Relaxed surfaces of MgAg6Cd (Pmm2)

Miller indices refer to the conventional cell with roughly a = 5.8 Å, b = 4.8 Å, c = 5.1 Å. A slab's termination, or an adsorbate's site, needn't be the most stable one. Unless it was free, the lattice is the bulk crystal's, which may come from another functional.

A (010) slab (18 Ag, 3 Cd and 3 Mg atoms), relaxed in r2SCAN with the first 8 atoms held:
24
Lattice="5.0696 0 0 0 5.8299 0 0 0 26.372" pbc="T T F"
Ag 3.379 0 11.989
Ag 0.837 1.446 11.989
Cd 3.363 2.915 11.989
Ag 0.837 4.384 11.989
Mg 1.69 0 14.383
Ag 4.228 1.449 14.383
Ag 1.666 2.915 14.383
Ag 4.228 4.381 14.383
Cd 3.361 2.915 7.098
Ag 3.366 0 7.24
Ag 0.839 1.446 7.227
Ag 0.839 4.384 7.227
Mg 1.68 0 9.592
Ag 4.221 1.455 9.6
Ag 1.667 2.915 9.605
Ag 4.221 4.375 9.6
Ag 3.371 0 16.766
Ag 0.845 1.439 16.772
Cd 3.373 2.915 16.771
Ag 0.845 4.391 16.772
Mg 1.685 0 19.243
Ag 4.223 1.456 19.16
Ag 1.671 2.915 19.153
Ag 4.223 4.374 19.16

A (001) slab (18 Ag, 3 Cd and 3 Mg atoms), relaxed in r2SCAN with the first 8 atoms held:
24
Lattice="4.7888 0 0 0 5.8299 0 0 0 27.9304" pbc="T T F"
Ag 2.394 1.446 12.27
Ag 2.394 4.384 12.27
Mg 0 0 13.123
Ag 0 2.915 13.098
Ag 2.394 0 14.812
Cd 2.394 2.915 14.796
Ag 0 1.449 15.661
Ag 0 4.381 15.661
Ag 2.394 1.454 7.28
Ag 2.394 4.376 7.28
Mg 0 0 7.925
Ag 0 2.915 7.951
Ag 2.394 0 9.76
Cd 2.394 2.915 9.752
Ag 0 1.444 10.574
Ag 0 4.386 10.574
Ag 2.394 1.453 17.355
Ag 2.394 4.377 17.355
Ag 0 2.915 18.15
Mg 0 0 18.17
Ag 2.394 0 19.922
Cd 2.394 2.915 20.058
Ag 0 1.437 20.62
Ag 0 4.393 20.62

A (201) slab (30 Ag, 5 Cd and 5 Mg atoms), relaxed in r2SCAN with the first 16 atoms held:
40
Lattice="4.7888 0 0 0 11.6957 0 0 0 25.3684" pbc="T T F"
Ag 2.394 0.023 10.581
Ag 2.394 2.935 10.587
Cd 2.394 5.858 10.573
Ag 2.394 8.795 10.567
Ag 0 0.037 12.261
Mg 0 2.954 12.266
Ag 0 5.877 12.275
Ag 0 8.781 12.254
Ag 2.394 1.494 13.094
Ag 2.394 4.418 13.108
Ag 2.394 7.33 13.114
Cd 2.394 10.252 13.1
Ag 0 1.48 14.781
Ag 0 4.432 14.788
Mg 0 7.349 14.793
Ag 0 10.272 14.802
Mg 0 5.869 7.237
Ag 0 2.955 7.317
Ag 0 8.803 7.33
Ag 0 11.687 7.308
Cd 2.394 1.479 7.879
Ag 2.394 4.419 7.974
Ag 2.394 7.337 7.986
Ag 2.394 10.244 8.013
Ag 0 4.396 9.743
Ag 0 1.489 9.777
Ag 0 7.325 9.751
Mg 0 10.258 9.754
Ag 2.394 0.021 15.613
Cd 2.394 2.954 15.605
Ag 2.394 5.898 15.615
Ag 2.394 8.8 15.613
Mg 0 0.033 17.445
Ag 0 2.96 17.379
Ag 0 5.872 17.369
Ag 0 8.799 17.363
Ag 2.394 1.492 18.066
Ag 2.394 4.411 18.072
Ag 2.394 10.273 18.057
Cd 2.394 7.345 18.167

A (100) slab (36 Ag, 6 Cd and 6 Mg atoms), relaxed in r2SCAN:
48
Lattice="4.7888 0 0 0 10.1392 0 0 0 31.8897" pbc="T T F"
Ag 0 1.728 7.342
Cd 2.394 3.365 7.285
Ag 2.394 0.788 8.6
Ag 0 4.277 8.63
Ag 2.394 5.888 8.693
Ag 0 9.352 8.681
Mg 0 6.788 10.011
Ag 2.394 8.426 9.983
Mg 0 1.67 10.123
Ag 2.394 3.377 10.171
Ag 2.394 0.821 11.523
Ag 0 4.23 11.539
Ag 0 9.26 11.549
Ag 2.394 5.939 11.55
Ag 0 1.637 13.017
Cd 2.394 3.369 13.046
Ag 0 6.721 13.004
Cd 2.394 8.444 13.002
Ag 2.394 0.843 14.493
Ag 0 4.213 14.485
Ag 2.394 5.92 14.496
Ag 0 9.274 14.492
Mg 0 6.742 15.939
Ag 2.394 8.453 15.931
Mg 0 1.672 15.951
Ag 2.394 3.383 15.959
Ag 2.394 0.85 17.394
Ag 0 4.205 17.397
Ag 2.394 5.913 17.397
Ag 0 9.282 17.405
Cd 2.394 8.438 18.843
Ag 0 1.652 18.886
Cd 2.394 3.374 18.888
Ag 0 6.707 18.873
Ag 2.394 0.87 20.339
Ag 0 4.191 20.341
Ag 2.394 5.89 20.367
Ag 0 9.299 20.35
Ag 2.394 8.446 21.719
Mg 0 6.739 21.767
Mg 0 1.719 21.878
Ag 2.394 3.356 21.907
Ag 2.394 0.819 23.196
Ag 0 4.282 23.208
Ag 2.394 5.857 23.29
Ag 0 9.346 23.26
Ag 0 6.797 24.548
Cd 2.394 8.435 24.605

A (012) slab (30 Ag, 5 Cd and 5 Mg atoms), relaxed in r2SCAN with the first 8 atoms held:
40
Lattice="5.8299 0 0 0 10.8365 0 0 0 23.7554" pbc="T T F"
Ag 1.449 2.254 11.705
Ag 4.381 2.254 11.705
Mg 0 7.674 11.702
Ag 2.915 7.686 11.681
Ag 0 4.768 12.075
Cd 2.915 4.775 12.061
Ag 1.446 10.189 12.068
Ag 4.384 10.189 12.068
Ag 1.451 4.647 7.306
Ag 4.379 4.647 7.306
Mg 0 10.087 7.262
Ag 2.915 10.114 7.295
Cd 2.915 7.198 7.434
Ag 1.447 1.758 7.569
Ag 4.383 1.758 7.569
Ag 0 7.124 7.609
Ag 2.915 3.441 9.436
Ag 1.447 8.841 9.445
Ag 4.383 8.841 9.445
Mg 0 3.435 9.456
Cd 2.915 0.559 9.848
Ag 0 0.538 9.859
Ag 1.452 5.976 9.851
Ag 4.378 5.976 9.851
Mg 0 1.049 13.925
Ag 2.915 1.082 13.898
Ag 1.443 6.474 13.92
Ag 4.387 6.474 13.92
Ag 1.448 3.597 14.326
Ag 4.382 3.597 14.326
Ag 0 9.018 14.323
Cd 2.915 9.022 14.305
Mg 0 5.266 16.248
Ag 2.915 5.315 16.164
Ag 1.45 10.698 16.198
Ag 4.38 10.698 16.198
Ag 0 2.32 16.451
Ag 1.449 7.771 16.47
Ag 4.381 7.771 16.47
Cd 2.915 2.379 16.563

A (211) slab (30 Ag, 5 Cd and 5 Mg atoms), relaxed in r2SCAN with the first 8 atoms held:
40
Lattice="6.9737 0 0 -0.397 9.0809 0 0 0 23.7324" pbc="T T F"
Ag 0.812 0.629 11.682
Ag 5.938 2.896 11.67
Cd 4.089 5.178 11.675
Ag 2.253 7.451 11.688
Ag 1.211 4.737 12.044
Mg 4.914 0.184 12.055
Ag 3.074 2.447 12.05
Ag 6.362 6.998 12.063
Cd 4.072 1.407 7.18
Ag 2.193 3.636 7.326
Ag 0.394 5.923 7.298
Ag 5.501 8.193 7.273
Mg 4.487 5.495 7.504
Ag 1.188 0.961 7.555
Ag 6.343 3.229 7.594
Ag 2.67 7.786 7.576
Ag 4.105 3.3 9.438
Ag 2.265 5.568 9.426
Cd 0.413 7.851 9.437
Ag 5.939 1.039 9.451
Mg 1.209 2.827 9.841
Ag 6.345 5.106 9.844
Ag 4.488 7.392 9.832
Ag 3.075 0.583 9.862
Ag 2.672 0.227 13.882
Cd 0.812 2.528 13.878
Ag 5.94 4.797 13.898
Ag 4.114 7.073 13.892
Ag 4.888 2.058 14.295
Ag 3.077 4.329 14.313
Mg 1.216 6.6 14.287
Ag 6.347 8.853 14.288
Ag 2.652 2.116 16.14
Ag 0.832 4.412 16.162
Ag 5.953 6.651 16.15
Cd 4.124 8.952 16.31
Ag 6.787 1.693 16.438
Ag 3.076 6.252 16.433
Ag 1.227 8.487 16.439
Mg 4.94 3.959 16.489
